Relaxed structures from a DFT study of Ni(CH2CHCH2) adsorbed on Ni-terminated δ-Ni2Si(100) (axes b < a < c)

They can include metastable forms and reference structures, such as a clean host or a free molecule. Learned potentials proposed many of the starting structures, and made any amorphous part.

A slab (C3H5Ni49Si24), relaxed in rev-vdW-DF2 with the first 32 atoms held:
81
Lattice="10.2355 0 0 -0.551 10.2207 0 0 0 22.5" pbc="T T F"
Ni 0.311 1.679 6
Ni 7.85 4.234 6
Ni 5.154 6.789 6
Ni 2.457 9.344 6
Ni 4.737 0.949 6.646
Ni 2.041 3.504 6.646
Ni 9.58 6.059 6.646
Ni 6.883 8.614 6.646
Si 9.008 0.055 6.872
Si 6.311 2.61 6.872
Si 3.615 5.165 6.872
Si 0.918 7.72 6.872
Si 2.542 1.332 7.232
Si -0.155 3.887 7.232
Si 7.384 6.443 7.232
Si 4.687 8.998 7.232
Ni 8.507 2.226 7.459
Ni 5.81 4.782 7.459
Ni 3.114 7.337 7.459
Ni 0.417 9.892 7.459
Ni 6.777 0.401 8.104
Ni 4.081 2.956 8.104
Ni 1.384 5.511 8.104
Ni 8.923 8.067 8.104
Ni 0.762 2.154 8.508
Ni 8.3 4.709 8.508
Ni 5.604 7.264 8.508
Ni 2.907 9.819 8.508
Ni 9.268 0.329 9.154
Ni 6.571 2.884 9.154
Ni 3.874 5.439 9.154
Ni 1.178 7.994 9.154
Si 4.979 1.207 9.167
Si 7.155 8.876 9.349
Si 2.289 3.79 9.353
Si 9.842 6.333 9.359
Si 8.737 2.462 9.787
Si 6.031 5.029 9.781
Si 3.331 7.572 9.809
Si 0.646 10.123 9.801
Ni 2.772 1.59 9.899
Ni 0.074 4.134 9.934
Ni 7.619 6.684 9.938
Ni 4.93 9.235 9.888
Ni 9.343 8.498 10.543
Ni 7.25 0.791 10.579
Ni 4.44 3.459 10.581
Ni 1.802 5.953 10.553
Ni 0.337 1.706 11.046
Ni 5.186 6.836 11.047
Ni 7.876 4.262 11.052
Ni 2.509 9.393 11.082
Ni 4.806 0.992 11.324
Ni 2.03 3.479 11.6
Ni 9.555 6.03 11.588
Ni 6.846 8.613 11.597
Si 6.302 2.609 11.939
Si 2.447 1.327 12.187
Ni 5.764 4.777 12.245
Si 4.689 8.969 12.2
Ni 8.502 2.187 12.265
Si -0.17 3.863 12.266
Si 3.53 5.048 12.342
Si 7.359 6.43 12.268
Ni 3.081 7.293 12.268
Si 0.843 7.624 12.326
Ni 0.373 9.832 12.253
Si 8.364 10.186 12.285
Ni 1.335 5.458 12.928
Ni 8.876 8.015 12.909
Ni 6.669 0.503 13.024
Ni 4.131 2.751 12.958
Ni 3.927 0.184 13.395
C 4.535 1.426 14.811
H 7.179 2.405 14.81
H 4.631 2.549 14.796
C 7.091 1.316 14.855
C 5.813 0.737 15.009
H 7.951 0.794 15.278
H 3.736 1.15 15.52
H 5.208 9.968 15.475

A slab (C3H5Ni49Si24), relaxed in rev-vdW-DF2 with the first 32 atoms held:
81
Lattice="10.2355 0 0 -0.551 10.2207 0 0 0 22.5" pbc="T T F"
Ni 0.311 1.679 6
Ni 7.85 4.234 6
Ni 5.154 6.789 6
Ni 2.457 9.344 6
Ni 4.737 0.949 6.646
Ni 2.041 3.504 6.646
Ni 9.58 6.059 6.646
Ni 6.883 8.614 6.646
Si 9.008 0.055 6.872
Si 6.311 2.61 6.872
Si 3.615 5.165 6.872
Si 0.918 7.72 6.872
Si 2.542 1.332 7.232
Si -0.155 3.887 7.232
Si 7.384 6.443 7.232
Si 4.687 8.998 7.232
Ni 8.507 2.226 7.459
Ni 5.81 4.782 7.459
Ni 3.114 7.337 7.459
Ni 0.417 9.892 7.459
Ni 6.777 0.401 8.104
Ni 4.081 2.956 8.104
Ni 1.384 5.511 8.104
Ni 8.923 8.067 8.104
Ni 0.762 2.154 8.508
Ni 8.3 4.709 8.508
Ni 5.604 7.264 8.508
Ni 2.907 9.819 8.508
Ni 9.268 0.329 9.154
Ni 6.571 2.884 9.154
Ni 3.874 5.439 9.154
Ni 1.178 7.994 9.154
Si 7.128 8.87 9.167
Si 4.984 1.235 9.349
Si 2.3 3.781 9.359
Si 9.852 6.323 9.352
Si 8.73 2.467 9.787
Si 6.028 5.022 9.802
Si 3.336 7.566 9.809
Si 0.651 10.125 9.781
Ni 2.769 1.579 9.938
Ni 0.079 4.129 9.934
Ni 7.629 6.685 9.897
Ni 4.911 9.252 9.888
Ni 4.488 3.398 10.543
Ni 7.14 0.892 10.58
Ni 1.802 5.952 10.552
Ni 9.404 8.452 10.581
Ni 7.876 4.26 11.045
Ni 2.501 9.378 11.047
Ni 0.337 1.704 11.053
Ni 5.198 6.841 11.082
Ni 6.923 8.684 11.324
Ni 4.737 0.911 11.596
Ni 2.012 3.477 11.587
Ni 9.555 6.045 11.598
Si 9.005 0.043 11.947
Si 7.383 6.345 12.184
Si 4.657 8.996 12.198
Ni 0.413 9.844 12.246
Si 2.529 1.305 12.267
Ni 8.466 2.217 12.266
Si 6.225 2.509 12.292
Si -0.179 3.869 12.266
Ni 5.753 4.732 12.253
Si 3.523 5.083 12.325
Ni 3.071 7.301 12.268
Si 0.805 7.627 12.341
Ni 4.03 2.905 12.909
Ni 1.333 5.457 12.928
Ni 6.881 0.293 13.026
Ni 8.715 8.101 12.959
Ni 6.161 7.758 13.393
H 8.726 0.896 14.834
C 7.375 8.412 14.812
H 8.49 8.584 14.796
C 7.645 0.735 14.868
C 6.602 9.64 15.012
H 7.064 1.554 15.295
H 7.153 7.593 15.515
H 5.616 9.518 15.473

A slab (C3H5Ni49Si24), relaxed in rev-vdW-DF2 with the first 32 atoms held:
81
Lattice="10.2355 0 0 -0.551 10.2207 0 0 0 22.5" pbc="T T F"
Ni 0.311 1.679 6
Ni 7.85 4.234 6
Ni 5.154 6.789 6
Ni 2.457 9.344 6
Ni 4.737 0.949 6.646
Ni 2.041 3.504 6.646
Ni 9.58 6.059 6.646
Ni 6.883 8.614 6.646
Si 9.008 0.055 6.872
Si 6.311 2.61 6.872
Si 3.615 5.165 6.872
Si 0.918 7.72 6.872
Si 2.542 1.332 7.232
Si -0.155 3.887 7.232
Si 7.384 6.443 7.232
Si 4.687 8.998 7.232
Ni 8.507 2.226 7.459
Ni 5.81 4.782 7.459
Ni 3.114 7.337 7.459
Ni 0.417 9.892 7.459
Ni 6.777 0.401 8.104
Ni 4.081 2.956 8.104
Ni 1.384 5.511 8.104
Ni 8.923 8.067 8.104
Ni 0.762 2.154 8.508
Ni 8.3 4.709 8.508
Ni 5.604 7.264 8.508
Ni 2.907 9.819 8.508
Ni 9.268 0.329 9.154
Ni 6.571 2.884 9.154
Ni 3.874 5.439 9.154
Ni 1.178 7.994 9.154
Si 4.992 1.221 9.331
Si 2.296 3.782 9.357
Si 9.837 6.332 9.378
Si 7.145 8.881 9.359
Si 8.761 2.474 9.722
Si 6.042 5.037 9.778
Si 3.352 7.582 9.79
Si 0.648 10.146 9.791
Ni 2.773 1.587 9.939
Ni 0.094 4.14 9.95
Ni 4.935 9.255 9.932
Ni 7.615 6.69 9.98
Ni 4.473 3.44 10.527
Ni 1.809 5.962 10.542
Ni 9.357 8.496 10.531
Ni 7.258 0.878 10.579
Ni 7.897 4.181 10.969
Ni 5.216 6.855 11.046
Ni 2.505 9.384 11.037
Ni 0.255 1.743 11.082
Ni 4.722 0.911 11.56
Ni 2.025 3.474 11.602
Ni 9.535 6.032 11.614
Ni 6.862 8.629 11.612
Si 6.244 2.565 12.011
Si 8.96 0.024 12.152
Ni 5.813 4.768 12.198
Ni 3.113 7.32 12.213
Si 0.869 7.659 12.239
Ni 0.408 9.879 12.194
Si 2.536 1.315 12.278
Si -0.139 3.864 12.29
Si 3.568 5.094 12.296
Si 4.698 9.017 12.292
Si 7.35 6.478 12.359
Ni 8.442 2.221 12.554
Ni 4.085 2.902 12.872
Ni 1.372 5.498 12.907
Ni 8.914 8.082 12.9
Ni 6.758 0.448 12.988
Ni 8.201 4.598 13.384
C 7.954 1.898 14.488
H 7.177 1.127 14.769
H 8.925 1.58 14.894
C 7.539 3.251 14.888
H 6.458 3.431 14.921
C 8.386 4.253 15.382
H 9.433 4.03 15.606
H 7.955 5.11 15.903

A slab (C3H5Ni49Si24), relaxed in rev-vdW-DF2 with the first 32 atoms held:
81
Lattice="10.2355 0 0 -0.551 10.2207 0 0 0 22.5" pbc="T T F"
Ni 0.311 1.679 6
Ni 7.85 4.234 6
Ni 5.154 6.789 6
Ni 2.457 9.344 6
Ni 4.737 0.949 6.646
Ni 2.041 3.504 6.646
Ni 9.58 6.059 6.646
Ni 6.883 8.614 6.646
Si 9.008 0.055 6.872
Si 6.311 2.61 6.872
Si 3.615 5.165 6.872
Si 0.918 7.72 6.872
Si 2.542 1.332 7.232
Si -0.155 3.887 7.232
Si 7.384 6.443 7.232
Si 4.687 8.998 7.232
Ni 8.507 2.226 7.459
Ni 5.81 4.782 7.459
Ni 3.114 7.337 7.459
Ni 0.417 9.892 7.459
Ni 6.777 0.401 8.104
Ni 4.081 2.956 8.104
Ni 1.384 5.511 8.104
Ni 8.923 8.067 8.104
Ni 0.762 2.154 8.508
Ni 8.3 4.709 8.508
Ni 5.604 7.264 8.508
Ni 2.907 9.819 8.508
Ni 9.268 0.329 9.154
Ni 6.571 2.884 9.154
Ni 3.874 5.439 9.154
Ni 1.178 7.994 9.154
Si 4.989 1.224 9.318
Si 7.152 8.885 9.34
Si 2.296 3.783 9.356
Si 9.849 6.338 9.378
Si 8.733 2.462 9.796
Si 6.041 5.025 9.787
Si 3.335 7.567 9.787
Si 0.631 10.125 9.788
Ni 2.761 1.586 9.931
Ni 0.078 4.135 9.943
Ni 7.626 6.688 9.931
Ni 4.933 9.244 9.896
Ni 4.494 3.401 10.531
Ni 7.188 0.826 10.573
Ni 1.82 5.943 10.556
Ni 9.33 8.514 10.552
Ni 7.898 4.284 11.047
Ni 5.187 6.84 11.047
Ni 2.489 9.38 10.957
Ni 0.359 1.705 11.051
Ni 4.715 0.933 11.526
Ni 2.02 3.481 11.597
Ni 9.578 6.054 11.613
Ni 6.878 8.61 11.576
Ni 8.483 2.199 12.213
Si 6.255 2.542 12.197
Ni 5.787 4.761 12.212
Ni 3.064 7.321 12.247
Si 4.697 8.951 12.19
Ni 0.407 9.839 12.236
Si 2.51 1.329 12.284
Si -0.17 3.869 12.275
Si 3.547 5.109 12.277
Si 7.37 6.435 12.255
Si 8.394 10.215 12.291
Si 0.855 7.652 12.475
Ni 4.069 2.928 12.887
Ni 1.354 5.46 12.933
Ni 8.877 8.04 12.926
Ni 6.672 0.354 13.006
Ni 2.88 9.688 13.346
C 5.495 10.176 14.874
C 4.609 0.128 15.085
H 5.862 9.172 15.13
H 4.267 1.164 15.201
C 3.128 9.328 15.32
H 6.646 0.746 15.354
H 3.47 8.3 15.469
H 2.15 9.578 15.741
